Relaxed structures from a DFT study of N on B's site in free-standing monolayer h-BN

They can include metastable forms and reference structures, such as a clean host or a free molecule. Learned potentials proposed many of the starting structures, and made any amorphous part.

A slab (B80N82, charge +2), relaxed in r2SCAN+rVV10:
162
Lattice="22.4948 0 0 -11.2474 19.4811 0 0 0 16" pbc="T T F"
N 0 0 8.01
B 2.511 0.034 8.012
B 4.999 0.006 8.01
B 7.499 0.003 8.002
B 9.998 0.002 7.994
B 12.497 0.002 7.99
B 14.996 0.003 7.993
B 17.496 0.006 8
B 19.984 0.034 8.007
N 0 1.35 8.011
N 2.503 1.445 8.013
N 4.997 1.443 8.01
N 7.496 1.444 8.002
N 9.997 1.444 7.993
N 12.498 1.444 7.989
N 14.999 1.444 7.993
N 17.499 1.443 8.001
N 19.992 1.445 8.007
B 1.285 2.157 8.013
B 3.778 2.181 8.012
B 6.262 2.17 8.006
B 8.753 2.167 7.996
B 11.247 2.167 7.99
B 13.742 2.167 7.99
B 16.233 2.17 7.996
B 18.717 2.181 8.004
B 21.21 2.157 8.01
N -1.238 3.571 8.01
N 1.238 3.571 8.012
N 3.748 3.605 8.011
N 6.248 3.607 8.004
N 8.748 3.608 7.995
N 11.248 3.608 7.988
N 13.747 3.608 7.989
N 16.247 3.607 7.995
N 18.747 3.605 8.004
B 0 4.325 8.011
B 2.505 4.326 8.011
B 5.011 4.337 8.007
B 7.505 4.333 7.998
B 10 4.331 7.99
B 12.495 4.331 7.987
B 14.99 4.333 7.991
B 17.484 4.337 7.999
B 19.99 4.326 8.006
N -2.495 5.755 8.005
N 0 5.75 8.009
N 2.495 5.755 8.009
N 4.999 5.77 8.004
N 7.499 5.772 7.996
N 9.998 5.772 7.989
N 12.497 5.772 7.987
N 14.997 5.772 7.991
N 17.496 5.77 7.998
B -1.252 6.49 8.006
B 1.252 6.49 8.007
B 3.752 6.492 8.005
B 6.254 6.496 7.998
B 8.751 6.494 7.991
B 11.248 6.493 7.987
B 13.744 6.494 7.988
B 16.241 6.496 7.994
B 18.743 6.492 8.001
N -3.748 7.929 7.999
N -1.249 7.925 8.002
N 1.249 7.925 8.003
N 3.748 7.929 8.001
N 6.249 7.935 7.996
N 8.748 7.936 7.99
N 11.248 7.936 7.988
N 13.747 7.936 7.989
N 16.246 7.936 7.994
B -2.501 8.656 8
B 0 8.655 8.001
B 2.501 8.656 8
B 5.001 8.657 7.997
B 7.5 8.657 7.993
B 9.999 8.655 7.99
B 12.496 8.655 7.989
B 14.995 8.657 7.992
B 17.494 8.657 7.996
N -5.001 10.1 7.997
N -2.5 10.097 7.997
N 0 10.095 7.997
N 2.501 10.097 7.996
N 5.001 10.1 7.994
N 7.499 10.101 7.993
N 9.998 10.101 7.992
N 12.497 10.101 7.992
N 14.996 10.101 7.994
B -3.751 10.822 7.997
B -1.25 10.821 7.996
B 1.251 10.821 7.995
B 3.751 10.822 7.994
B 6.251 10.821 7.993
B 8.748 10.817 7.993
B 11.248 10.814 7.994
B 13.747 10.817 7.995
B 16.245 10.821 7.997
N -6.254 12.27 7.999
N -3.753 12.267 7.997
N -1.251 12.265 7.994
N 1.251 12.265 7.992
N 3.754 12.267 7.992
N 6.254 12.27 7.994
N 8.75 12.267 7.996
N 11.248 12.266 7.998
N 13.745 12.267 7.999
B -5.001 12.987 7.999
B -2.501 12.987 7.995
B 0 12.987 7.992
B 2.501 12.987 7.991
B 5.001 12.987 7.993
B 7.501 12.985 7.996
B 9.996 12.973 7.999
B 12.499 12.973 8.001
B 14.994 12.985 8.001
N -7.51 14.442 8.005
N -5.009 14.436 8.001
N -2.505 14.433 7.996
N 0 14.432 7.991
N 2.505 14.433 7.99
N 5.009 14.436 7.994
N 7.511 14.442 7.999
N 9.999 14.432 8.003
N 12.496 14.432 8.005
B 8.754 15.148 8.003
B 11.248 15.119 8.006
B 13.741 15.148 8.007
B -6.252 15.152 8.005
B -3.752 15.153 7.999
B -1.25 15.153 7.993
B 1.251 15.153 7.99
B 3.752 15.153 7.992
B 6.253 15.152 7.997
N -8.774 16.623 8.01
N -6.267 16.606 8.007
N -3.759 16.6 8.001
N -1.253 16.598 7.993
N 1.253 16.598 7.99
N 3.76 16.6 7.992
N 6.268 16.606 7.999
N 8.774 16.623 8.005
N 11.248 16.59 8.009
B -7.501 17.318 8.01
B -5.001 17.32 8.005
B -2.5 17.319 7.997
B 0 17.318 7.991
B 2.501 17.319 7.991
B 5.001 17.32 7.996
B 7.502 17.318 8.003
B 10.022 17.289 8.007
B 12.473 17.289 8.01
N -10.078 18.806 8.011
N -7.536 18.767 8.011
N -5.015 18.764 8.007
N -2.506 18.762 7.998
N 0 18.761 7.991
N 2.506 18.762 7.991
N 5.015 18.764 7.997
N 7.536 18.767 8.004
N 10.078 18.806 8.008

A slab (B80N82, charge +2, net moment 2 μB), relaxed in r2SCAN+rVV10:
162
Lattice="22.4948 0 0 -11.2474 19.4811 0 0 0 16" pbc="T T F"
N 11.248 3.607 7.948
B 9.998 4.329 7.947
B 12.497 4.329 7.948
N 9.998 5.772 7.945
N 12.497 5.772 7.944
B 8.748 6.494 7.949
B 11.247 6.494 7.944
B 13.747 6.494 7.947
N 11.247 7.937 7.945
N 13.747 7.937 7.947
B 12.497 8.658 7.947
B 2.494 0.023 7.983
B 4.99 0.004 7.969
B 7.493 0.001 7.963
B 9.996 0 7.963
B 12.499 0 7.968
B 15.002 0.001 7.975
B 17.505 0.004 7.982
B 20.001 0.023 7.991
N 0 1.386 7.986
N 2.501 1.444 7.99
N 4.995 1.443 7.97
N 7.496 1.443 7.959
N 9.997 1.442 7.957
N 12.498 1.442 7.96
N 14.999 1.443 7.968
N 17.5 1.443 7.98
N 19.994 1.444 7.996
B 1.267 2.148 7.985
B 21.228 2.148 7.987
B 3.762 2.172 7.978
B 6.252 2.166 7.963
B 8.748 2.164 7.955
B 11.248 2.164 7.954
B 13.747 2.164 7.96
B 16.243 2.166 7.971
B 18.733 2.172 7.985
N -1.239 3.578 7.977
N 1.24 3.578 7.976
N 3.748 3.604 7.973
N 6.247 3.607 7.96
N 8.747 3.607 7.95
N 13.748 3.607 7.954
N 16.248 3.607 7.965
N 18.747 3.604 7.976
B 0 4.32 7.975
B 2.498 4.319 7.974
B 5.002 4.331 7.966
B 7.499 4.33 7.954
B 14.996 4.33 7.956
B 17.493 4.331 7.968
B 19.997 4.319 7.975
N -2.495 5.758 7.971
N 0 5.756 7.974
N 2.495 5.758 7.972
N 4.998 5.77 7.964
N 7.498 5.772 7.953
N 14.997 5.772 7.951
N 17.497 5.77 7.962
B -3.747 6.488 7.966
B -1.249 6.486 7.973
B 1.249 6.486 7.975
B 3.748 6.488 7.97
B 6.249 6.494 7.959
B 16.246 6.494 7.956
N -3.747 7.931 7.966
N -1.249 7.928 7.974
N 1.249 7.928 7.977
N 3.747 7.931 7.973
N 6.248 7.936 7.962
N 8.748 7.937 7.951
N 16.247 7.936 7.955
B -4.998 8.657 7.961
B -2.499 8.654 7.971
B 0 8.653 7.978
B 2.499 8.654 7.977
B 4.998 8.657 7.97
B 7.498 8.658 7.959
B 9.998 8.658 7.95
B 14.997 8.658 7.951
N -4.999 10.101 7.963
N -2.499 10.098 7.973
N 0 10.097 7.981
N 2.5 10.098 7.982
N 4.999 10.101 7.975
N 7.498 10.102 7.965
N 9.998 10.102 7.956
N 12.497 10.102 7.952
N 14.997 10.102 7.954
B -6.249 10.824 7.96
B -3.749 10.822 7.969
B -1.25 10.821 7.978
B 1.25 10.821 7.983
B 3.75 10.822 7.981
B 6.249 10.824 7.973
B 8.748 10.822 7.964
B 11.247 10.821 7.957
B 13.747 10.822 7.955
N -6.252 12.27 7.963
N -3.751 12.267 7.971
N -1.25 12.265 7.98
N 1.251 12.265 7.986
N 3.752 12.267 7.985
N 6.252 12.27 7.979
N 8.749 12.268 7.972
N 11.248 12.267 7.965
N 13.746 12.268 7.961
B -7.502 12.991 7.963
B -5.002 12.99 7.968
B -2.501 12.988 7.976
B 0 12.987 7.984
B 2.501 12.988 7.987
B 5.002 12.99 7.984
B 7.502 12.991 7.978
B 9.998 12.984 7.973
B 12.497 12.984 7.967
N -7.508 14.441 7.967
N -5.005 14.435 7.969
N -2.503 14.432 7.976
N 0 14.431 7.983
N 2.503 14.432 7.988
N 5.006 14.435 7.987
N 7.508 14.441 7.983
N 10 14.433 7.981
N 12.495 14.433 7.975
B 11.248 15.137 7.984
B -6.254 15.156 7.968
B -3.753 15.154 7.972
B -1.251 15.153 7.979
B 1.251 15.153 7.985
B 3.753 15.154 7.987
B 6.254 15.156 7.985
B 8.756 15.158 7.983
B 13.739 15.158 7.971
N -8.768 16.618 7.973
N -6.262 16.603 7.968
N -3.757 16.598 7.97
N -1.252 16.596 7.975
N 1.252 16.596 7.981
N 3.757 16.598 7.985
N 6.262 16.603 7.985
N 8.768 16.618 7.984
N 11.248 16.593 7.995
B -7.506 17.321 7.97
B -5.005 17.319 7.968
B -2.503 17.317 7.97
B 0 17.317 7.975
B 2.503 17.318 7.981
B 5.005 17.319 7.984
B 7.506 17.321 7.984
B 10.021 17.31 7.991
B 12.474 17.309 7.985
N -10.047 18.788 7.984
N -7.528 18.765 7.971
N -5.013 18.762 7.966
N -2.505 18.76 7.965
N 0 18.76 7.969
N 2.505 18.76 7.975
N 5.013 18.762 7.981
N 7.529 18.765 7.984
N 10.047 18.788 7.989
N 0 0 8.056

A slab (B80N82), relaxed in r2SCAN+rVV10:
162
Lattice="22.4948 0 0 -11.2474 19.4811 0 0 0 16" pbc="T T F"
B 7.49 0 7.74
B 9.995 -0.001 7.735
B 12.5 -0.001 7.735
B 15.005 0 7.741
N 9.996 1.442 7.747
N 12.499 1.442 7.747
B 0 4.313 7.733
N -2.494 5.759 7.73
N 0 5.759 7.711
N 2.494 5.759 7.729
B -3.744 6.486 7.734
B -1.247 6.484 7.71
B 1.248 6.484 7.71
B 3.745 6.486 7.733
N -3.747 7.931 7.718
N -1.249 7.93 7.696
N 1.249 7.93 7.696
N 3.747 7.931 7.717
N 6.247 7.936 7.739
N 16.248 7.936 7.74
B -4.997 8.656 7.724
B -2.498 8.654 7.702
B 0 8.653 7.69
B 2.498 8.654 7.701
B 4.997 8.656 7.723
B 7.497 8.659 7.744
B 14.998 8.659 7.744
N -4.999 10.101 7.716
N -2.499 10.099 7.694
N 0 10.098 7.684
N 2.5 10.099 7.693
N 4.999 10.101 7.714
N 7.499 10.103 7.738
N 14.997 10.103 7.739
B -6.249 10.825 7.725
B -3.749 10.822 7.702
B -1.25 10.821 7.686
B 1.25 10.821 7.686
B 3.75 10.822 7.701
B 6.249 10.825 7.724
B 8.748 10.825 7.749
B 13.747 10.825 7.749
N -6.252 12.27 7.72
N -3.751 12.267 7.698
N -1.25 12.265 7.685
N 1.251 12.265 7.685
N 3.751 12.267 7.697
N 6.252 12.27 7.719
B -7.502 12.995 7.734
B -5.002 12.99 7.706
B -2.501 12.988 7.691
B 0 12.987 7.686
B 2.501 12.988 7.691
B 5.002 12.99 7.706
B 7.502 12.995 7.733
N -7.507 14.441 7.729
N -5.004 14.434 7.703
N -2.502 14.432 7.694
N 0 14.431 7.691
N 2.502 14.432 7.694
N 5.005 14.435 7.703
N 7.507 14.441 7.729
B -6.255 15.158 7.712
B -3.753 15.154 7.7
B -1.251 15.153 7.697
B 1.251 15.153 7.697
B 3.753 15.154 7.7
B 6.255 15.158 7.713
N -8.766 16.617 7.747
N -6.26 16.601 7.712
N -3.755 16.598 7.707
N -1.252 16.596 7.707
N 1.252 16.596 7.708
N 3.756 16.598 7.707
N 6.26 16.601 7.713
N 8.766 16.617 7.748
B -7.512 17.324 7.731
B -5.008 17.319 7.715
B -2.503 17.317 7.714
B 0 17.317 7.714
B 2.504 17.317 7.714
B 5.008 17.319 7.717
B 7.512 17.324 7.732
N -7.526 18.764 7.749
N -5.012 18.762 7.733
N -2.505 18.76 7.729
N 0 18.76 7.728
N 2.505 18.76 7.73
N 5.013 18.762 7.735
B 2.47 0.011 7.826
B 4.981 0.001 7.758
B 17.514 0.001 7.76
B 20.025 0.011 7.827
N 0 1.394 7.833
N 4.993 1.442 7.794
N 7.494 1.442 7.756
N 15.001 1.442 7.758
N 17.502 1.442 7.795
B 1.244 2.133 7.827
B 21.251 2.133 7.828
B 3.745 2.162 7.83
B 6.244 2.163 7.776
B 8.746 2.163 7.755
B 11.248 2.163 7.751
B 13.749 2.163 7.756
B 16.251 2.163 7.777
B 18.75 2.162 7.831
N -1.24 3.581 7.751
N 1.24 3.581 7.751
N 3.745 3.603 7.793
N 6.245 3.606 7.778
N 8.746 3.606 7.762
N 11.248 3.607 7.758
N 13.749 3.606 7.763
N 16.25 3.606 7.779
N 18.75 3.603 7.794
B -2.491 4.313 7.758
B 2.491 4.313 7.757
B 4.995 4.326 7.775
B 7.496 4.328 7.767
B 9.997 4.328 7.76
B 12.498 4.328 7.761
B 14.999 4.328 7.768
B 17.5 4.326 7.776
N 4.996 5.769 7.752
N 7.497 5.771 7.76
N 9.997 5.772 7.761
N 12.498 5.772 7.761
N 14.998 5.771 7.761
N 17.499 5.769 7.753
B 6.246 6.492 7.75
B 8.747 6.493 7.758
B 11.248 6.494 7.76
B 13.748 6.493 7.758
B 16.249 6.492 7.751
N 8.747 7.937 7.753
N 11.248 7.937 7.759
N 13.748 7.937 7.754
B 9.997 8.659 7.757
B 12.498 8.659 7.757
N 9.998 10.103 7.758
N 12.497 10.103 7.758
B 11.248 10.825 7.763
N 8.75 12.27 7.75
N 11.248 12.269 7.774
N 13.746 12.27 7.75
B 9.998 12.992 7.771
B 12.497 12.992 7.771
N 10 14.436 7.79
N 12.495 14.436 7.79
B -8.758 15.167 7.755
B 8.758 15.167 7.755
B 11.248 15.156 7.827
B 10.022 17.337 7.826
B 12.473 17.337 7.825
N -10.04 18.784 7.833
N 7.526 18.764 7.75
N 10.04 18.784 7.833
N 2.498 1.442 7.888
N 19.997 1.442 7.888
N 11.248 16.596 7.886
N 0 -0.001 8.316

A slab (B80N82, charge +1, net moment 1 μB), relaxed in r2SCAN+rVV10:
162
Lattice="22.4948 0 0 -11.2474 19.4811 0 0 0 16" pbc="T T F"
N 0 0 7.939
B 2.495 0.023 7.998
B 4.992 0.004 7.997
B 7.495 0.001 7.997
B 9.997 0.001 8.003
B 12.498 0.001 8.012
B 15 0.001 8.022
B 17.503 0.004 8.027
B 20 0.023 8.019
N 0 1.386 8.015
N 2.501 1.444 7.995
N 4.995 1.443 7.998
N 7.496 1.443 7.999
N 9.997 1.443 8.003
N 12.498 1.443 8.009
N 14.999 1.443 8.015
N 17.5 1.443 8.016
N 19.994 1.443 8.005
B 1.268 2.149 8.011
B 21.227 2.149 8.014
B 3.764 2.173 8.002
B 6.254 2.167 8.002
B 8.75 2.166 8.003
B 11.248 2.165 8.006
B 13.745 2.166 8.011
B 16.241 2.167 8.014
B 18.731 2.173 8.011
N -1.239 3.578 8.024
N 1.24 3.578 8.026
N 3.747 3.604 8.015
N 6.247 3.607 8.011
N 8.747 3.607 8.009
N 11.247 3.607 8.008
N 13.748 3.607 8.009
N 16.248 3.607 8.01
N 18.748 3.604 8.013
B 0 4.321 8.03
B 2.499 4.321 8.026
B 5.004 4.332 8.02
B 7.501 4.331 8.015
B 9.999 4.33 8.012
B 12.496 4.33 8.01
B 14.994 4.331 8.01
B 17.491 4.332 8.012
B 19.996 4.321 8.02
N -2.495 5.758 8.023
N 0 5.756 8.034
N 2.495 5.758 8.037
N 4.998 5.769 8.033
N 7.498 5.771 8.026
N 9.998 5.772 8.019
N 12.497 5.772 8.013
N 14.997 5.771 8.01
N 17.497 5.769 8.013
B -3.749 6.49 8.018
B -1.249 6.488 8.03
B 1.25 6.488 8.039
B 3.749 6.49 8.04
B 6.251 6.494 8.035
B 8.749 6.494 8.028
B 11.247 6.494 8.019
B 13.746 6.494 8.012
B 16.244 6.494 8.011
N -3.748 7.931 8.017
N -1.249 7.928 8.03
N 1.249 7.928 8.043
N 3.748 7.931 8.048
N 6.248 7.936 8.046
N 8.748 7.937 8.037
N 11.248 7.937 8.025
N 13.747 7.937 8.015
N 16.247 7.936 8.011
B -4.999 8.657 8.013
B -2.499 8.655 8.023
B 0 8.654 8.037
B 2.5 8.655 8.048
B 7.499 8.658 8.046
B 9.998 8.657 8.034
B 12.497 8.657 8.021
B 14.996 8.658 8.013
N -5 10.1 8.012
N -2.5 10.098 8.021
N 0 10.097 8.037
N 9.998 10.102 8.039
N 12.497 10.102 8.023
N 14.996 10.102 8.012
B -6.25 10.823 8.01
B -3.75 10.822 8.014
B -1.25 10.821 8.028
B 1.25 10.821 8.044
B 8.748 10.821 8.048
B 11.247 10.819 8.031
B 13.747 10.821 8.017
N -6.253 12.27 8.008
N -3.752 12.267 8.011
N -1.251 12.265 8.024
N 1.251 12.265 8.042
N 11.248 12.267 8.031
N 13.745 12.268 8.015
B -7.501 12.989 8.009
B -5.001 12.989 8.007
B -2.501 12.988 8.015
B 0 12.987 8.031
B 2.501 12.988 8.048
B 9.998 12.982 8.04
B 12.497 12.982 8.021
N -7.508 14.441 8.006
N -5.006 14.435 8.003
N -2.503 14.432 8.01
N 0 14.431 8.026
N 2.503 14.432 8.044
N 10 14.433 8.036
N 12.495 14.433 8.016
B 11.247 15.135 8.02
B -6.253 15.155 8.003
B -3.752 15.153 8.004
B -1.251 15.153 8.015
B 1.251 15.153 8.031
B 3.752 15.154 8.047
B 8.755 15.156 8.046
B 13.74 15.156 8.01
N -8.768 16.618 8.008
N -6.262 16.603 8
N -3.757 16.599 8
N -1.252 16.597 8.009
N 1.252 16.597 8.024
N 3.757 16.599 8.04
N 6.263 16.603 8.048
N 8.768 16.618 8.042
N 11.247 16.594 8.009
B -7.505 17.32 8.002
B -5.004 17.319 7.998
B -2.502 17.318 8.002
B 0 17.317 8.014
B 2.502 17.318 8.028
B 5.004 17.319 8.04
B 7.505 17.32 8.043
B 10.02 17.309 8.024
B 12.475 17.309 8.006
N -10.047 18.788 8.005
N -7.529 18.765 8
N -5.013 18.763 7.996
N -2.505 18.761 7.999
N 0 18.76 8.008
N 2.505 18.761 8.021
N 5.013 18.763 8.031
N 7.529 18.765 8.033
N 10.047 18.788 8.02
B 4.999 8.657 8.051
N 2.5 10.098 8.052
N 5 10.1 8.058
N 7.499 10.102 8.053
B 3.75 10.822 8.056
B 6.25 10.823 8.058
N 3.752 12.267 8.057
N 6.253 12.27 8.061
N 8.75 12.268 8.051
B 5.001 12.989 8.059
B 7.502 12.989 8.056
N 5.006 14.435 8.056
N 7.509 14.441 8.055
B 6.253 15.155 8.054

A slab (B80N82, charge +2), relaxed in HSE06:
162
Lattice="22.4557 0 0 -11.2278 19.4472 0 0 0 16" pbc="T T F"
N 0 0 7.981
B 2.506 0.036 7.982
B 4.989 0.007 7.984
B 7.485 0.003 7.989
B 9.98 0.002 7.991
B 12.475 0.002 7.987
B 14.971 0.003 7.979
B 17.466 0.007 7.975
B 19.95 0.036 7.977
N 0 1.335 7.983
N 2.498 1.442 7.98
N 4.987 1.441 7.983
N 7.483 1.442 7.99
N 9.979 1.441 7.995
N 12.476 1.441 7.994
N 14.973 1.442 7.988
N 17.468 1.441 7.983
N 19.958 1.442 7.983
B 1.284 2.152 7.982
B 3.773 2.178 7.982
B 6.251 2.167 7.988
B 8.738 2.164 7.996
B 11.228 2.163 7.999
B 13.718 2.164 7.996
B 16.205 2.167 7.991
B 18.683 2.178 7.987
B 21.172 2.152 7.986
N -1.235 3.562 7.991
N 1.235 3.562 7.985
N 3.742 3.598 7.984
N 6.237 3.601 7.991
N 8.733 3.601 8.002
N 11.228 3.602 8.008
N 13.723 3.602 8.008
N 16.219 3.601 8.002
N 18.714 3.598 7.997
B 0 4.317 7.991
B 2.501 4.317 7.985
B 5.002 4.33 7.989
B 7.492 4.326 7.999
B 9.983 4.324 8.009
B 12.473 4.324 8.013
B 14.963 4.326 8.011
B 17.454 4.33 8.006
B 19.955 4.317 7.999
N -2.491 5.744 8.007
N 0 5.739 7.996
N 2.491 5.744 7.989
N 4.99 5.76 7.992
N 7.485 5.762 8.002
N 9.98 5.762 8.014
N 12.475 5.762 8.022
N 14.97 5.762 8.023
N 17.466 5.76 8.017
B -1.249 6.478 8.005
B 1.249 6.478 7.994
B 3.746 6.48 7.991
B 6.243 6.485 7.997
B 8.736 6.483 8.009
B 11.228 6.482 8.021
B 13.72 6.483 8.026
B 16.213 6.485 8.025
B 18.71 6.48 8.017
N -3.741 7.915 8.025
N -1.247 7.91 8.011
N 1.247 7.91 7.998
N 3.741 7.915 7.993
N 6.238 7.922 7.997
N 8.733 7.923 8.009
N 11.228 7.923 8.022
N 13.723 7.923 8.031
N 16.218 7.922 8.032
B -2.496 8.641 8.02
B 0 8.64 8.006
B 2.496 8.641 7.995
B 4.992 8.642 7.993
B 7.487 8.642 8.001
B 9.981 8.64 8.014
B 12.475 8.64 8.027
B 14.969 8.642 8.033
B 17.464 8.642 8.031
N -4.992 10.083 8.032
N -2.496 10.079 8.022
N 0 10.077 8.007
N 2.496 10.079 7.994
N 4.992 10.083 7.99
N 7.486 10.084 7.996
N 9.981 10.084 8.009
N 12.475 10.084 8.023
N 14.969 10.084 8.032
B -3.744 10.803 8.026
B -1.248 10.802 8.014
B 1.248 10.802 7.999
B 3.744 10.803 7.989
B 6.239 10.803 7.989
B 8.733 10.798 7.997
B 11.228 10.796 8.012
B 13.723 10.798 8.025
B 16.216 10.803 8.03
N -6.244 12.249 8.024
N -3.747 12.246 8.021
N -1.249 12.244 8.01
N 1.249 12.244 7.996
N 3.747 12.246 7.984
N 6.244 12.249 7.981
N 8.735 12.246 7.989
N 11.228 12.245 8.003
N 13.721 12.246 8.016
B -4.993 12.965 8.019
B -2.497 12.965 8.013
B 0 12.965 8
B 2.497 12.965 7.987
B 4.993 12.965 7.979
B 7.488 12.963 7.98
B 9.979 12.95 7.991
B 12.477 12.95 8.005
B 14.967 12.963 8.016
N -7.498 14.418 8.006
N -5.001 14.412 8.009
N -2.501 14.409 8.006
N 0 14.407 7.995
N 2.501 14.409 7.982
N 5.001 14.412 7.973
N 7.499 14.418 7.973
N 9.982 14.407 7.983
N 12.473 14.407 7.996
B -6.242 15.126 8.003
B -3.745 15.127 8.004
B -1.249 15.127 7.998
B 1.249 15.127 7.986
B 3.746 15.127 7.975
B 6.242 15.126 7.97
B 8.739 15.123 7.975
B 11.228 15.091 7.987
B 13.717 15.123 7.997
N -8.761 16.596 7.99
N -6.258 16.578 7.994
N -3.754 16.572 7.996
N -1.251 16.569 7.992
N 1.251 16.569 7.983
N 3.754 16.572 7.972
N 6.258 16.578 7.967
N 8.761 16.596 7.972
N 11.228 16.562 7.982
B -7.489 17.289 7.989
B -4.993 17.29 7.992
B -2.497 17.289 7.993
B 0 17.288 7.987
B 2.497 17.289 7.978
B 4.993 17.29 7.97
B 7.489 17.289 7.969
B 10.006 17.259 7.977
B 12.45 17.259 7.985
N -7.525 18.736 7.983
N -5.008 18.732 7.987
N -2.502 18.73 7.99
N 0 18.729 7.988
N 2.502 18.73 7.98
N 5.008 18.732 7.972
N 7.525 18.736 7.972
N -10.072 18.78 7.982
N 10.072 18.78 7.978

A slab (B80N82, charge +1, net moment 1 μB), relaxed in HSE06:
162
Lattice="22.4557 0 0 -11.2278 19.4472 0 0 0 16" pbc="T T F"
N 0.001 0.001 7.998
B 2.489 0.023 8.01
B 4.983 0.004 8.01
B 7.482 0.002 8.009
B 9.98 0.001 8.009
B 12.478 0.001 8.008
B 14.976 0.002 8.006
B 17.475 0.004 8.004
B 19.969 0.023 8.005
N 0.001 1.377 8.008
N 2.496 1.441 8.007
N 4.987 1.441 8.008
N 7.483 1.441 8.009
N 9.98 1.441 8.01
N 12.478 1.441 8.01
N 14.975 1.441 8.008
N 17.471 1.441 8.006
N 19.961 1.441 8.005
B 1.265 2.144 8.006
B 21.193 2.144 8.006
B 3.757 2.169 8.006
B 6.243 2.164 8.007
B 8.735 2.162 8.009
B 11.229 2.162 8.01
B 13.723 2.162 8.009
B 16.215 2.164 8.007
B 18.701 2.169 8.005
N -1.236 3.571 8.004
N 1.238 3.571 8.003
N 3.742 3.598 8.003
N 6.237 3.601 8.004
N 8.733 3.602 8.007
N 11.229 3.602 8.01
N 13.725 3.602 8.009
N 16.221 3.601 8.007
N 18.716 3.598 8.004
B 0.001 4.314 8.002
B 2.495 4.313 8.001
B 4.996 4.325 8.002
B 7.489 4.324 8.004
B 9.982 4.323 8.007
B 12.476 4.323 8.008
B 14.969 4.324 8.007
B 17.462 4.325 8.004
B 19.963 4.313 8.003
N -2.489 5.748 8
N 0.001 5.746 7.998
N 2.492 5.748 7.997
N 4.99 5.76 7.998
N 7.486 5.762 8.001
N 9.981 5.763 8.004
N 12.477 5.763 8.006
N 14.972 5.762 8.005
N 17.468 5.76 8.002
B -3.741 6.479 8
B -1.246 6.477 7.998
B 1.248 6.477 7.996
B 3.743 6.479 7.996
B 6.24 6.484 7.997
B 8.735 6.483 8.001
B 11.229 6.483 8.004
B 13.723 6.483 8.004
B 16.217 6.484 8.002
N -3.74 7.917 7.998
N -1.246 7.914 7.995
N 1.248 7.914 7.993
N 3.742 7.917 7.993
N 6.238 7.923 7.994
N 8.734 7.924 7.997
N 11.229 7.924 8
N 13.724 7.924 8.001
N 16.22 7.923 8
B -4.989 8.642 7.998
B -2.494 8.641 7.996
B 0.001 8.64 7.994
B 2.496 8.641 7.992
B 4.991 8.642 7.992
B 7.487 8.643 7.994
B 9.982 8.643 7.997
B 12.476 8.643 7.999
B 14.971 8.643 7.999
N -4.99 10.084 7.997
N -2.494 10.081 7.995
N 0.001 10.08 7.994
N 2.497 10.081 7.992
N 4.992 10.084 7.99
N 7.487 10.085 7.991
N 9.982 10.085 7.994
N 12.476 10.085 7.996
N 14.971 10.085 7.997
B -6.238 10.805 7.997
B -3.742 10.804 7.996
B -1.247 10.803 7.995
B 1.249 10.803 7.993
B 3.745 10.804 7.991
B 6.24 10.805 7.99
B 8.734 10.803 7.991
B 11.229 10.802 7.994
B 13.724 10.803 7.996
N -6.241 12.25 7.997
N -3.745 12.246 7.997
N -1.248 12.244 7.997
N 1.25 12.244 7.995
N 3.747 12.246 7.992
N 6.243 12.25 7.99
N 8.736 12.248 7.99
N 11.229 12.247 7.993
N 13.722 12.248 7.996
B -7.488 12.968 7.997
B -4.992 12.967 7.998
B -2.495 12.966 7.998
B 0.001 12.965 7.997
B 2.498 12.966 7.994
B 4.994 12.967 7.991
B 7.49 12.968 7.99
B 9.981 12.96 7.992
B 12.477 12.96 7.995
N -7.495 14.417 8
N -4.997 14.411 8
N -2.498 14.408 8.001
N 0.001 14.407 8
N 2.5 14.408 7.997
N 4.999 14.411 7.994
N 7.497 14.417 7.992
N 9.984 14.41 7.993
N 12.474 14.41 7.996
B -6.242 15.129 8.002
B -3.745 15.128 8.002
B -1.248 15.127 8.002
B 1.25 15.127 8
B 3.747 15.128 7.997
B 6.244 15.129 7.994
B 8.742 15.132 7.994
B 11.229 15.11 7.996
B 13.716 15.132 8.001
N -8.753 16.591 8.005
N -6.251 16.575 8.006
N -3.75 16.571 8.005
N -1.249 16.569 8.005
N 1.251 16.569 8.003
N 3.752 16.571 8
N 6.253 16.575 7.998
N 8.755 16.591 7.998
N 11.229 16.566 7.999
B -7.492 17.291 8.008
B -4.994 17.29 8.007
B -2.497 17.288 8.006
B 0.001 17.288 8.005
B 2.499 17.288 8.003
B 4.997 17.29 8
B 7.494 17.291 8
B 10.005 17.282 8.001
B 12.453 17.282 8.005
N -7.516 18.734 8.01
N -5.004 18.731 8.009
N -2.5 18.729 8.009
N 0.001 18.729 8.008
N 2.502 18.729 8.006
N 5.006 18.731 8.004
N 7.518 18.734 8.004
N -10.035 18.759 8.009
N 10.037 18.759 8.006
